Relaxed structures from a DFT study of a Si vacancy near the interface of HfO2 on Si(001)

They can include metastable forms and reference structures, such as a clean host or a free molecule. Learned potentials proposed many of the starting structures, and made any amorphous part.

A periodic cell (H4Hf39O90Si103, charge -2), relaxed in r2SCAN:
236
Lattice="10.8885 0 0 0 10.8885 0 -0.3885 -0.5417 31.6355" pbc="T T T"
O 1.282 9.373 0.154
O 1.123 4.158 0.273
Si 7.585 8.4 0.404
Si 0.127 10.516 0.421
Si 5.294 10.725 0.448
Si 2.354 3.105 0.573
Si 5.769 5.008 0.738
Si 10.817 5.216 0.677
Si 2.353 8.27 0.734
Si 7.373 3.208 0.759
Si 1.188 1.344 1.709
Si 9.273 9.515 1.695
Si 6.459 1.37 1.871
Si 6.64 6.823 1.917
Si 3.868 9.572 1.943
Si 3.918 4.144 1.954
Si 9.226 4.064 1.961
Si 1.104 6.77 1.983
Si 7.957 0.013 3.123
Si 10.664 2.633 3.159
Si 5.24 8.168 3.249
Si 10.581 8.18 3.199
Si 2.509 0.112 3.261
Si 5.15 2.704 3.34
Si 2.538 5.472 3.312
Si 7.942 5.486 3.366
Si 1.108 9.557 4.522
Si 9.287 1.337 4.564
Si 1.142 4.014 4.552
Si 3.896 6.837 4.645
Si 6.617 9.565 4.558
Si 6.473 4.123 4.713
Si 9.334 6.832 4.654
Si 3.788 1.465 4.769
Si 10.66 -0.016 5.926
Si 7.932 2.721 5.942
Si 10.731 5.428 5.911
Si 2.472 8.18 5.903
Si 5.237 0.021 5.951
Si 7.956 8.192 5.951
Si 2.493 2.933 6.165
Si 5.026 5.432 6.168
Si 1.155 1.341 7.263
Si 6.536 1.418 7.348
Si 9.374 4.043 7.267
Si 1.411 6.56 7.253
Si 6.613 6.79 7.267
Si 3.899 9.482 7.27
Si 9.378 9.466 7.314
Si 3.219 4.748 7.965
Si 2.555 -0.024 8.601
Si 8.003 5.408 8.596
Si -0.061 8.005 8.592
Si 5.259 8.104 8.646
Si 7.975 -0.027 8.664
Si 10.73 2.681 8.652
Si 5.083 2.868 8.682
Si 1.417 4.013 9.803
Si 3.95 6.52 9.799
Si 1.266 9.421 9.94
Si 3.928 1.287 10.002
Si 9.394 1.304 9.993
Si 6.682 4.026 9.972
Si 9.424 6.692 9.97
Si 6.631 9.446 9.998
Si 2.645 7.986 11.212
Si -0.084 -0.079 11.294
Si 8.063 2.699 11.327
Si -0.02 5.315 11.252
Si 5.344 5.371 11.335
Si 8.003 8.03 11.312
Si 5.263 -0.094 11.358
Si 2.554 2.624 11.351
Si 9.39 9.444 12.55
Si 6.613 1.381 12.605
Si 1.293 6.707 12.642
Si 3.97 3.983 12.673
Si 9.468 4.014 12.71
Si 3.916 9.369 12.701
Si 1.236 1.261 12.758
Si 6.674 6.676 12.766
Si 8.023 -0.005 13.782
Si -0.147 8.089 13.897
Si 2.588 -0.117 14.13
Si -0.076 2.669 14.134
Si 5.298 2.654 14.105
Si 8.071 5.316 14.139
Si 2.684 5.362 14.05
Si 5.268 8.026 14.104
Si 6.717 9.543 15.13
Si 9.281 1.273 15.271
Si 9.52 6.72 15.366
Si 1.159 9.362 15.39
Si 3.992 1.24 15.532
Si 1.359 4.043 15.492
Si 6.647 3.98 15.563
Si 3.964 6.667 15.604
Si 8.166 8.298 16.399
Si 10.371 10.558 16.529
Si 2.028 7.568 16.63
Si 5.593 -0.058 16.727
Si 0.38 5.821 16.688
Si 7.72 2.247 16.75
Si 2.96 2.916 16.869
Si 5.192 5.156 17.077
O 9.219 9.447 17.192
O 6.674 1.065 17.317
O 7.054 7.609 17.334
O 4.091 3.958 17.576
H 8.415 2.792 17.946
O 10.626 0.392 18.003
H 2.202 8.008 18.035
O 5.051 9.855 17.968
O 0.002 5.398 18.211
O 2.388 2.308 18.289
O 5.769 5.725 18.517
Hf 6.001 7.979 18.989
Hf 9.245 10.218 19.281
Hf 1.013 1.384 19.436
O 7.721 8.985 19.407
O 1.7 10.285 19.546
O 3.934 7.88 19.577
Hf 3.707 9.989 19.696
O 10.596 2.829 19.774
O 8.104 0.886 19.877
O 4.349 1.057 19.923
Hf 10.141 4.853 19.95
O 8.607 6.151 19.858
O 5.985 3.007 20.043
Hf 3.947 3.165 20.169
O 10.119 8.745 20.31
Hf 6.842 4.955 20.426
O 2.491 4.559 20.471
O 8.521 3.771 20.634
O 5.498 9.733 20.642
O 6.529 7.12 20.718
O 10.503 0.373 20.769
Hf 6.266 0.895 20.771
O 4.826 5.064 21.038
O 2.096 1.965 21.057
Hf 3.359 6.622 21.132
Hf 8.382 7.848 21.164
Hf 9.231 2.007 21.363
O 0.357 5.283 21.541
Hf 0.877 9.589 21.475
O 1.536 7.652 21.577
O 2.973 10.072 21.636
O 7.627 9.915 21.897
O 7.339 1.94 22.18
O 4.041 2.9 22.222
Hf 1.684 3.814 22.272
O 4.444 7.666 22.332
O 9.154 6.37 22.43
O -0.208 2.829 22.548
O 6.914 4.964 22.483
O 5.256 0.498 22.646
Hf 3.209 0.882 22.734
Hf 5.703 9.134 22.761
O 3.045 5.44 22.933
O 10.209 8.755 22.868
Hf 0.178 6.775 23.001
Hf 5.03 4.54 23.209
O 7.418 7.972 23.238
O 1.094 -0.222 23.252
O 9.242 0.774 23.409
O 2.054 2.275 23.681
Hf 8.633 9.763 23.718
Hf 7.848 6.021 24.021
Hf 0.224 1.497 24.089
Hf 6.803 1.5 24.093
O 0.874 5.055 24.067
O 1.66 7.741 24.345
O 6.003 3.256 24.369
O 6.679 10.368 24.433
O 3.321 -0.232 24.489
O 5.742 6 24.518
O 9.952 6.672 24.848
O 4.976 8.606 24.763
Hf 2.63 6 24.96
O 3.682 4.25 25.105
O 8.555 4.437 25.227
Hf 1.67 9.592 25.27
O 0.259 2.88 25.543
O 5.142 1.36 25.611
O 8.857 9.633 25.713
O 0.743 0.423 25.794
O 7.999 1.527 25.776
Hf 10.53 4.827 25.783
O 7.667 7.068 25.839
Hf 4.787 10.294 25.907
Hf 5.691 7.272 26.103
Hf 4.382 3.004 26.436
O 3.676 6.854 26.49
O 1.428 5.686 26.563
Hf 9.43 7.795 26.58
O 0.358 8.735 26.712
O 3.054 9.521 26.789
Hf 7.812 3.295 26.868
O 5.952 4.184 26.906
O 6.227 9.207 27.062
Hf 8.016 -0.133 27.33
Hf 0.487 1.846 27.367
O 2.516 2.705 27.362
O 9.791 3.408 27.366
O 9.903 6.016 27.523
O 9.826 0.52 27.865
O 4.508 0.332 27.957
O 7.109 1.7 28.041
Hf 2.381 6.706 28.144
O 6.13 6.74 28.118
O 8.923 8.922 28.222
O 1.439 0.248 28.556
O 3.697 5.29 28.665
Hf -0.07 9.749 28.725
O 4.745 2.952 28.788
O 7.837 4.332 28.751
Hf 3.12 9.964 28.834
Hf 5.87 4.896 28.904
Hf 10.114 4.654 29.042
O 1.623 8.495 29.001
O 0.54 3.001 29.096
O 6.93 -0.453 29.206
Hf 2.512 3.641 29.182
O 1.226 5.399 29.197
O 4.308 8.387 29.188
Hf 6.304 8.482 29.208
Hf 5.652 1.172 29.312
O 7.436 7.377 30.501
O 10.202 10.297 30.524
O 4.379 -0.06 30.618
O 2.747 2.466 30.771
O 5.34 4.894 30.802
H 7.165 2.31 30.9
O 9.752 5.147 30.915
H 2.658 7.077 31.217
O 6.009 9.021 31.57

A periodic cell (H4Hf39O90Si103, charge -1, net moment 1 μB), relaxed in r2SCAN:
236
Lattice="10.8885 0 0 0 10.8885 0 -0.3885 -0.5417 31.6355" pbc="T T T"
O 1.403 9.426 0.174
O 1.264 4.215 0.265
Si 7.684 8.421 0.403
Si 0.211 10.533 0.427
Si 5.405 10.75 0.458
Si 2.458 3.12 0.566
Si 0.038 5.236 0.663
Si 2.455 8.298 0.736
Si 7.522 3.222 0.771
Si 5.906 5.014 0.753
Si 1.285 1.377 1.716
Si 9.377 9.518 1.712
Si 6.59 1.38 1.862
Si 4.036 4.157 1.943
Si 6.777 6.834 1.939
Si 3.98 9.58 1.944
Si 9.381 4.077 1.967
Si 1.196 6.801 1.982
Si 8.069 0.027 3.131
Si 2.607 0.115 3.244
Si 10.8 2.668 3.208
Si 10.686 8.202 3.228
Si 5.279 2.711 3.306
Si 2.644 5.494 3.292
Si 5.34 8.167 3.253
Si 8.154 5.524 3.358
Si 1.202 9.589 4.544
Si 6.723 9.56 4.542
Si 9.41 1.349 4.567
Si 1.273 4.087 4.606
Si 6.701 4.103 4.597
Si 3.966 6.853 4.649
Si 3.93 1.44 4.715
Si 9.508 6.851 4.739
Si 5.341 0.007 5.929
Si 8.077 2.735 5.945
Si 2.562 8.23 5.933
Si 10.753 0.025 5.964
Si 5.336 5.455 5.967
Si 8.044 8.209 5.96
Si 2.613 2.857 6.104
Si 0.038 5.478 6.075
Si 1.216 1.408 7.331
Si 6.689 1.358 7.295
Si 9.455 4.096 7.308
Si 6.67 6.849 7.289
Si 3.973 9.53 7.267
Si 9.389 9.544 7.326
Si 3.988 4.291 7.514
Si 1.452 6.853 7.501
Si 2.574 -0.02 8.612
Si 8.026 5.441 8.608
Si 5.074 7.95 8.628
Si 7.971 -0.051 8.7
Si 5.301 2.697 8.668
Si -0.07 2.8 8.722
Si 10.733 8.141 8.67
Si 3.3 6.154 9.318
Si 6.498 9.379 9.947
Si 3.885 1.326 10.009
Si 9.386 1.369 9.987
Si 6.669 4.076 9.972
Si 1.375 4.226 10.015
Si 9.37 6.743 10.024
Si 1.217 9.502 9.982
Si 5.091 5.342 11.176
Si 2.522 7.929 11.159
Si 5.196 -0.106 11.335
Si 10.732 -0.027 11.331
Si 8.005 2.715 11.345
Si 7.886 8.047 11.313
Si 2.496 2.66 11.381
Si 10.715 5.351 11.393
Si 9.308 9.453 12.54
Si 6.552 1.368 12.589
Si 3.825 9.336 12.646
Si 3.917 3.979 12.693
Si 1.211 6.732 12.691
Si 6.485 6.657 12.662
Si 1.171 1.285 12.775
Si 9.343 4.022 12.779
Si 7.959 0 13.787
Si 10.654 8.118 13.916
Si 2.516 -0.132 14.107
Si 5.248 2.641 14.104
Si 7.906 5.331 14.118
Si 2.62 5.366 14.062
Si 5.171 8.022 14.078
Si -0.149 2.684 14.155
Si 6.638 9.535 15.107
Si 9.213 1.279 15.279
Si 9.408 6.723 15.336
Si 1.086 9.376 15.396
Si 3.926 1.228 15.509
Si 1.288 4.048 15.495
Si 6.562 3.982 15.573
Si 3.885 6.675 15.612
Si 8.087 8.306 16.395
Si 10.302 10.564 16.534
Si 1.935 7.568 16.626
Si 5.523 -0.066 16.714
Si 0.279 5.821 16.667
Si 7.65 2.251 16.754
Si 2.89 2.906 16.857
Si 5.114 5.157 17.082
O 9.149 9.449 17.181
O 6.606 1.059 17.296
O 6.975 7.614 17.325
O 4.015 3.953 17.559
O 10.569 0.385 18.008
H 8.338 2.79 17.955
H 2.105 7.986 18.039
O 4.988 9.852 17.956
O -0.079 5.389 18.189
O 2.329 2.274 18.265
O 5.704 5.718 18.515
Hf 5.95 7.975 19.002
Hf 9.201 10.205 19.288
Hf 0.971 1.37 19.44
O 7.683 8.966 19.402
O 1.654 10.272 19.542
O 3.885 7.874 19.572
Hf 3.662 9.983 19.694
O 10.557 2.82 19.775
O 8.064 0.877 19.873
O 4.31 1.047 19.923
Hf 10.096 4.842 19.947
O 8.559 6.136 19.854
O 5.95 2.996 20.032
Hf 3.915 3.153 20.179
O 10.083 8.729 20.307
Hf 6.805 4.941 20.426
O 2.459 4.549 20.469
O 8.484 3.76 20.635
O 5.463 9.718 20.628
O 6.488 7.108 20.722
O 10.463 0.36 20.773
Hf 6.228 0.884 20.768
O 4.793 5.049 21.043
O 2.064 1.958 21.052
Hf 3.324 6.61 21.129
Hf 8.347 7.833 21.16
Hf 9.195 1.996 21.365
O 0.323 5.27 21.533
Hf 0.84 9.574 21.475
O 1.504 7.639 21.576
O 2.934 10.062 21.632
O 7.598 9.897 21.888
O 7.3 1.931 22.176
O 4.02 2.88 22.225
Hf 1.645 3.802 22.268
O 4.405 7.66 22.329
O 9.124 6.355 22.424
O 6.885 4.947 22.483
O 5.227 0.474 22.644
O -0.243 2.816 22.551
Hf 3.181 0.866 22.734
Hf 5.676 9.117 22.752
O 3.019 5.428 22.927
O 10.18 8.74 22.862
Hf 0.148 6.762 22.995
Hf 5.003 4.526 23.21
O 7.392 7.959 23.237
O 1.066 -0.241 23.26
O 9.207 0.763 23.402
O 2.022 2.26 23.673
Hf 8.607 9.749 23.712
Hf 7.821 6.007 24.016
Hf 0.195 1.48 24.09
Hf 6.785 1.49 24.092
O 0.852 5.043 24.057
O 1.637 7.733 24.345
O 5.977 3.245 24.383
O 6.659 10.359 24.434
O 3.302 -0.245 24.494
O 5.717 5.991 24.516
O 9.932 6.662 24.843
O 4.959 8.59 24.762
Hf 2.613 5.993 24.946
O 3.659 4.238 25.093
O 8.541 4.423 25.215
Hf 1.66 9.582 25.269
O 0.247 2.865 25.542
O 5.134 1.346 25.608
O 8.857 9.622 25.705
O 0.731 0.408 25.797
O 7.993 1.522 25.767
Hf 10.512 4.811 25.772
O 7.649 7.052 25.839
Hf 4.788 10.281 25.899
Hf 5.674 7.259 26.105
Hf 4.384 3.004 26.417
O 1.41 5.662 26.547
O 3.66 6.826 26.494
Hf 9.413 7.781 26.573
O 0.351 8.716 26.73
O 3.059 9.495 26.793
Hf 7.801 3.295 26.859
O 5.944 4.196 26.897
O 6.232 9.208 27.054
Hf 8.014 -0.125 27.315
Hf 0.486 1.835 27.366
O 2.515 2.706 27.359
O 9.78 3.391 27.362
O 9.892 6.001 27.516
O 9.826 0.504 27.869
O 4.499 0.336 27.954
O 7.107 1.71 28.028
Hf 2.334 6.672 28.123
O 6.125 6.744 28.126
O 8.906 8.909 28.222
O 1.442 0.229 28.553
O 7.834 4.336 28.748
O 3.68 5.301 28.709
Hf -0.066 9.733 28.71
O 4.747 2.967 28.781
Hf 3.132 9.936 28.817
Hf 5.86 4.899 28.898
Hf 10.089 4.636 29.034
O 1.646 8.467 28.998
O 0.531 2.981 29.103
O 6.948 -0.432 29.192
Hf 2.504 3.63 29.178
O 1.2 5.377 29.181
Hf 6.381 8.491 29.2
Hf 5.641 1.176 29.293
O 4.395 8.463 29.26
O 7.526 7.396 30.506
O 10.247 10.268 30.537
O 4.463 -0.007 30.67
O 2.81 2.444 30.754
O 5.434 4.904 30.824
H 7.339 2.343 30.924
O 9.803 5.138 30.927
H 2.747 7.095 31.22
O 6.115 9.043 31.595

A periodic cell (H4Hf39O90Si103, charge -1, net moment 1 μB), relaxed in r2SCAN:
236
Lattice="10.8885 0 0 0 10.8885 0 -0.3885 -0.5417 31.6355" pbc="T T T"
O 1.302 9.383 0.169
O 1.152 4.191 0.304
Si 7.607 8.41 0.417
Si 0.13 10.512 0.418
Si 5.326 10.736 0.455
Si 2.364 3.112 0.58
Si 5.794 5.004 0.74
Si 10.824 5.231 0.676
Si 2.356 8.257 0.727
Si 7.401 3.205 0.771
Si 1.192 1.351 1.708
Si 9.294 9.514 1.721
Si 6.486 1.37 1.885
Si 6.655 6.824 1.923
Si 3.885 9.544 1.92
Si 3.935 4.149 1.956
Si 9.255 4.066 1.959
Si 1.093 6.794 2.006
Si 7.98 0.016 3.142
Si 2.507 0.066 3.221
Si 10.685 2.646 3.179
Si 5.164 2.699 3.329
Si 2.539 5.479 3.305
Si 7.992 5.5 3.345
Si 5.241 8.153 3.257
Si 10.591 8.208 3.255
Si 6.627 9.548 4.549
Si 9.317 1.345 4.579
Si 1.15 4.053 4.577
Si 6.555 4.1 4.648
Si 1.113 9.599 4.593
Si 3.813 1.373 4.69
Si 3.865 6.84 4.657
Si 9.35 6.829 4.689
Si 5.249 -0.006 5.941
Si 7.967 2.72 5.945
Si 10.673 0.073 6.021
Si 2.463 2.752 6.044
Si 5.158 5.438 6.042
Si 10.724 5.43 5.984
Si 2.479 8.207 5.95
Si 7.95 8.198 5.961
Si 6.59 1.365 7.314
Si 9.344 4.056 7.323
Si 6.578 6.831 7.295
Si 3.866 9.545 7.297
Si 9.31 9.55 7.323
Si 1.197 6.8 7.353
Si 1.085 1.497 7.47
Si 3.738 4.129 7.482
Si 2.506 0.023 8.646
Si 7.965 5.452 8.591
Si 10.68 8.166 8.64
Si 7.948 -0.01 8.687
Si 5.221 2.723 8.684
Si 5.222 8.166 8.653
Si 10.671 2.934 8.938
Si 2.321 5.453 8.956
Si 3.886 1.313 10.03
Si 9.333 1.35 10.01
Si 6.656 4.079 9.982
Si 9.454 6.647 9.953
Si 3.922 6.79 10.028
Si 6.629 9.444 10.019
Si 1.204 9.495 9.995
Si 0.195 5.046 10.815
Si 10.746 -0.015 11.327
Si 8.019 7.996 11.325
Si 5.25 -0.075 11.394
Si 8.01 2.728 11.353
Si 5.298 5.393 11.364
Si 2.57 8.143 11.371
Si 2.567 2.633 11.454
Si 1.251 6.576 12.513
Si 6.599 1.391 12.635
Si 9.539 4.047 12.588
Si 9.382 9.433 12.556
Si 3.97 3.995 12.725
Si 1.212 1.274 12.797
Si 6.668 6.681 12.779
Si 3.9 9.45 12.793
Si 8.019 -0.012 13.792
Si -0.156 8.001 13.827
Si 2.655 5.38 14.05
Si -0.109 2.702 14.121
Si 5.298 2.651 14.143
Si 8.107 5.301 14.088
Si 5.255 8.036 14.12
Si 2.559 -0.085 14.197
Si 6.701 9.554 15.138
Si 9.279 1.278 15.27
Si 1.126 9.307 15.345
Si 9.506 6.715 15.353
Si 1.338 4.052 15.489
Si 3.973 1.26 15.571
Si 6.673 3.988 15.556
Si 3.947 6.676 15.607
Si 8.148 8.294 16.391
Si 10.362 10.537 16.51
Si 2.013 7.568 16.637
Si 5.582 -0.053 16.741
Si 0.364 5.823 16.689
Si 7.722 2.246 16.756
Si 2.944 2.937 16.882
Si 5.198 5.167 17.066
O 9.202 9.441 17.177
O 6.668 1.07 17.316
O 7.041 7.601 17.323
O 4.089 3.977 17.55
O 10.644 0.361 17.983
H 8.42 2.783 17.952
H 2.179 8.046 18.029
O 5.045 9.851 17.97
O -0.013 5.388 18.206
O 2.389 2.33 18.307
O 5.769 5.723 18.511
Hf 5.997 7.967 18.994
Hf 9.247 10.203 19.27
Hf 1.012 1.37 19.435
O 7.722 8.97 19.401
O 1.696 10.272 19.545
O 3.928 7.861 19.571
Hf 3.699 9.97 19.699
O 10.589 2.811 19.767
O 8.102 0.867 19.867
O 4.343 1.037 19.925
Hf 10.133 4.837 19.948
O 8.601 6.137 19.854
O 5.979 2.992 20.032
Hf 3.943 3.146 20.176
O 10.118 8.73 20.299
Hf 6.837 4.939 20.422
O 2.485 4.542 20.475
O 8.515 3.755 20.63
O 5.493 9.709 20.637
O 6.527 7.107 20.719
O 10.5 0.357 20.76
Hf 6.264 0.87 20.765
O 4.821 5.045 21.035
O 2.09 1.945 21.058
Hf 3.35 6.601 21.127
Hf 8.383 7.834 21.159
Hf 9.225 1.99 21.356
O 0.349 5.264 21.538
Hf 0.87 9.57 21.472
O 1.529 7.633 21.576
O 2.967 10.053 21.638
O 7.615 9.903 21.896
O 7.331 1.924 22.167
O 4.039 2.877 22.226
Hf 1.674 3.795 22.272
O 4.436 7.646 22.326
O 9.145 6.35 22.425
O -0.215 2.807 22.546
O 6.908 4.95 22.477
O 5.253 0.476 22.644
Hf 3.206 0.864 22.733
Hf 5.696 9.111 22.754
O 3.042 5.42 22.932
O 10.193 8.734 22.853
Hf 0.169 6.756 22.997
Hf 5.029 4.519 23.207
O 7.412 7.958 23.237
O 1.081 -0.251 23.258
O 9.228 0.758 23.405
O 2.045 2.252 23.68
Hf 8.624 9.745 23.713
Hf 7.838 6.006 24.015
Hf 0.216 1.473 24.087
Hf 6.799 1.484 24.079
O 0.867 5.033 24.061
O 1.65 7.72 24.347
O 6.024 3.247 24.364
O 6.668 10.352 24.443
O 3.312 -0.254 24.49
O 5.729 5.984 24.515
O 9.942 6.654 24.843
O 4.966 8.584 24.759
Hf 2.625 5.976 24.95
O 3.675 4.221 25.102
O 8.546 4.42 25.217
Hf 1.667 9.572 25.267
O 0.248 2.856 25.543
O 5.129 1.352 25.593
O 8.862 9.614 25.707
O 0.737 0.399 25.798
O 7.993 1.509 25.77
Hf 10.516 4.801 25.773
O 7.654 7.047 25.84
Hf 4.796 10.281 25.891
Hf 5.677 7.252 26.101
Hf 4.361 2.98 26.44
O 1.414 5.652 26.549
O 3.661 6.825 26.492
Hf 9.418 7.773 26.573
O 0.356 8.707 26.729
Hf 7.791 3.283 26.848
O 3.062 9.492 26.788
O 5.928 4.171 26.904
O 6.23 9.197 27.056
Hf 8.009 -0.14 27.315
Hf 0.473 1.825 27.368
O 2.495 2.69 27.368
O 9.769 3.382 27.36
O 9.892 5.991 27.516
O 4.498 0.332 27.944
O 9.82 0.491 27.867
O 7.099 1.696 28.028
Hf 2.331 6.668 28.121
O 6.117 6.729 28.122
O 8.906 8.896 28.221
O 1.432 0.222 28.561
O 7.821 4.324 28.746
O 3.668 5.285 28.685
Hf -0.074 9.722 28.715
O 4.727 2.947 28.793
Hf 3.123 9.937 28.809
Hf 5.849 4.884 28.895
Hf 10.075 4.628 29.033
O 1.638 8.465 29.002
O 0.514 2.977 29.104
O 6.936 -0.451 29.197
Hf 2.486 3.627 29.183
O 1.192 5.372 29.189
O 4.371 8.443 29.25
Hf 6.352 8.477 29.194
Hf 5.641 1.163 29.295
O 7.465 7.383 30.524
O 10.192 10.265 30.526
O 4.414 -0.02 30.654
O 2.741 2.462 30.779
O 5.355 4.885 30.809
H 7.208 2.309 30.922
O 9.751 5.142 30.918
H 2.631 7.031 31.215
O 6.054 9.043 31.607

A periodic cell (H4Hf39O90Si103, charge -1, net moment 1 μB), relaxed in r2SCAN:
236
Lattice="10.8885 0 0 0 10.8885 0 -0.3885 -0.5417 31.6355" pbc="T T T"
O 1.308 9.384 0.172
O 1.132 4.161 0.293
Si 7.599 8.412 0.412
Si 0.139 10.516 0.419
Si 5.322 10.741 0.456
Si 2.365 3.11 0.573
Si 5.794 5.008 0.739
Si 10.827 5.224 0.674
Si 2.377 8.276 0.738
Si 7.407 3.213 0.773
Si 1.199 1.355 1.709
Si 9.294 9.513 1.703
Si 6.484 1.379 1.881
Si 6.644 6.831 1.922
Si 3.89 9.575 1.949
Si 3.937 4.147 1.952
Si 9.25 4.078 1.979
Si 1.121 6.775 1.982
Si 7.977 0.014 3.124
Si 2.518 0.114 3.248
Si 10.694 2.647 3.18
Si 10.602 8.18 3.203
Si 5.166 2.708 3.335
Si 2.556 5.475 3.311
Si 5.241 8.158 3.269
Si 7.958 5.502 3.363
Si 1.124 9.565 4.519
Si 9.308 1.342 4.559
Si 1.179 4.036 4.584
Si 6.631 9.56 4.55
Si 3.815 1.447 4.749
Si 6.506 4.117 4.693
Si 3.888 6.824 4.676
Si 9.35 6.837 4.659
Si 5.251 0.012 5.941
Si 10.667 -0.011 5.922
Si 7.953 2.725 5.933
Si 10.724 5.42 5.934
Si 2.491 8.214 5.918
Si 7.965 8.198 5.949
Si 2.51 2.872 6.16
Si 5.096 5.431 6.157
Si 1.146 1.332 7.286
Si 6.559 1.409 7.32
Si 9.366 4.044 7.281
Si 1.179 6.811 7.254
Si 6.632 6.81 7.286
Si 3.913 9.505 7.283
Si 9.318 9.539 7.314
Si 3.567 4.4 7.876
Si 2.551 -0.023 8.613
Si 8.01 5.421 8.606
Si 5.269 8.128 8.649
Si 10.705 8.135 8.643
Si 7.946 0.009 8.684
Si 10.711 2.676 8.66
Si 5.178 2.782 8.726
Si 3.955 6.535 9.744
Si 1.405 4.005 9.762
Si 3.91 1.276 10.029
Si 9.382 1.312 10.008
Si 6.702 4.05 9.998
Si 9.402 6.712 9.995
Si 1.251 9.45 9.964
Si 6.628 9.461 10.012
Si -0.011 5.328 11.234
Si 2.634 7.977 11.19
Si -0.094 -0.056 11.316
Si 2.542 2.646 11.345
Si 8.063 2.707 11.346
Si 5.321 5.386 11.321
Si 7.985 8.043 11.333
Si 5.258 -0.091 11.376
Si 6.607 1.39 12.616
Si 1.292 6.71 12.637
Si 9.383 9.454 12.56
Si 3.961 3.995 12.668
Si 9.47 4.034 12.707
Si 3.899 9.367 12.694
Si 1.227 1.282 12.764
Si 6.653 6.686 12.768
Si 8.017 0.003 13.792
Si -0.15 8.091 13.895
Si 2.677 5.37 14.05
Si 2.577 -0.111 14.125
Si -0.085 2.687 14.137
Si 5.287 2.665 14.103
Si 8.062 5.327 14.135
Si 5.251 8.034 14.106
Si 6.705 9.549 15.129
Si 9.275 1.286 15.275
Si 9.512 6.728 15.364
Si 1.15 9.367 15.386
Si 3.984 1.244 15.524
Si 1.351 4.054 15.491
Si 6.64 3.989 15.558
Si 3.953 6.676 15.605
Si 8.153 8.303 16.399
Si 10.363 10.563 16.528
Si 2.018 7.576 16.631
Si 5.582 -0.053 16.726
Si 0.372 5.829 16.689
Si 7.709 2.256 16.752
Si 2.949 2.917 16.864
Si 5.184 5.162 17.072
O 9.209 9.453 17.181
O 6.663 1.073 17.307
O 7.039 7.611 17.325
O 4.084 3.962 17.549
H 8.4 2.804 17.947
O 10.622 0.391 17.999
H 2.198 8.02 18.033
O 5.038 9.86 17.96
O -0.004 5.397 18.207
O 2.381 2.304 18.279
O 5.759 5.726 18.511
Hf 5.995 7.978 18.995
Hf 9.243 10.216 19.28
Hf 1.011 1.381 19.438
O 7.721 8.98 19.4
O 1.693 10.281 19.541
O 3.928 7.875 19.572
Hf 3.699 9.985 19.695
O 10.591 2.825 19.771
O 8.1 0.882 19.87
O 4.345 1.051 19.922
Hf 10.135 4.849 19.949
O 8.601 6.145 19.851
O 5.983 3.002 20.035
Hf 3.948 3.158 20.18
O 10.117 8.739 20.304
Hf 6.839 4.948 20.426
O 2.488 4.552 20.471
O 8.517 3.767 20.634
O 5.495 9.723 20.632
O 6.526 7.115 20.718
O 10.499 0.368 20.766
Hf 6.263 0.885 20.767
O 4.823 5.056 21.038
O 2.095 1.96 21.056
Hf 3.353 6.614 21.129
Hf 8.383 7.844 21.16
Hf 9.225 2.002 21.362
O 0.353 5.276 21.537
Hf 0.872 9.581 21.472
O 1.532 7.645 21.576
O 2.967 10.066 21.633
O 7.623 9.908 21.892
O 7.331 1.934 22.174
O 4.045 2.887 22.226
Hf 1.676 3.807 22.271
O 4.438 7.66 22.326
O 9.148 6.361 22.423
O -0.213 2.821 22.547
O 6.91 4.957 22.481
O 5.253 0.484 22.643
Hf 3.206 0.872 22.735
Hf 5.7 9.123 22.754
O 3.043 5.432 22.93
O 10.2 8.746 22.858
Hf 0.172 6.768 22.997
Hf 5.029 4.531 23.21
O 7.415 7.967 23.236
O 1.088 -0.235 23.254
O 9.234 0.769 23.404
O 2.049 2.265 23.678
Hf 8.629 9.757 23.714
Hf 7.842 6.016 24.016
Hf 0.219 1.486 24.087
Hf 6.799 1.493 24.086
O 0.87 5.046 24.062
O 1.653 7.733 24.346
O 6.011 3.254 24.374
O 6.675 10.361 24.435
O 3.315 -0.244 24.49
O 5.734 5.995 24.515
O 9.945 6.664 24.843
O 4.971 8.596 24.759
Hf 2.626 5.99 24.952
O 3.676 4.238 25.099
O 8.549 4.43 25.219
Hf 1.669 9.583 25.269
O 0.254 2.868 25.542
O 5.135 1.354 25.598
O 8.864 9.625 25.709
O 0.738 0.41 25.796
O 7.997 1.52 25.771
Hf 10.521 4.814 25.775
O 7.659 7.059 25.839
Hf 4.793 10.287 25.897
Hf 5.682 7.262 26.1
Hf 4.374 2.994 26.43
O 3.666 6.84 26.491
O 1.419 5.667 26.554
Hf 9.422 7.784 26.575
O 0.359 8.719 26.727
O 3.061 9.505 26.79
Hf 7.8 3.293 26.854
O 5.938 4.183 26.904
O 6.232 9.206 27.057
Hf 8.013 -0.132 27.318
Hf 0.481 1.836 27.366
O 2.508 2.7 27.361
O 9.778 3.394 27.361
O 9.898 6.003 27.518
O 4.503 0.335 27.95
O 9.824 0.506 27.867
O 7.103 1.703 28.03
Hf 2.345 6.684 28.127
O 6.124 6.738 28.119
O 8.912 8.909 28.222
O 1.437 0.235 28.557
O 7.828 4.332 28.746
O 3.679 5.295 28.679
Hf -0.069 9.736 28.713
O 4.735 2.955 28.79
Hf 3.125 9.95 28.819
Hf 5.858 4.894 28.896
Hf 10.091 4.639 29.034
O 1.638 8.479 29.005
O 0.528 2.99 29.098
O 6.937 -0.445 29.201
Hf 2.501 3.636 29.177
O 1.205 5.386 29.194
O 4.359 8.434 29.233
Hf 6.343 8.484 29.194
Hf 5.645 1.171 29.298
O 7.454 7.383 30.518
O 10.207 10.277 30.526
O 4.404 -0.026 30.648
O 2.748 2.469 30.773
O 5.356 4.889 30.807
H 7.22 2.316 30.924
O 9.749 5.138 30.919
H 2.682 7.08 31.226
O 6.045 9.045 31.601
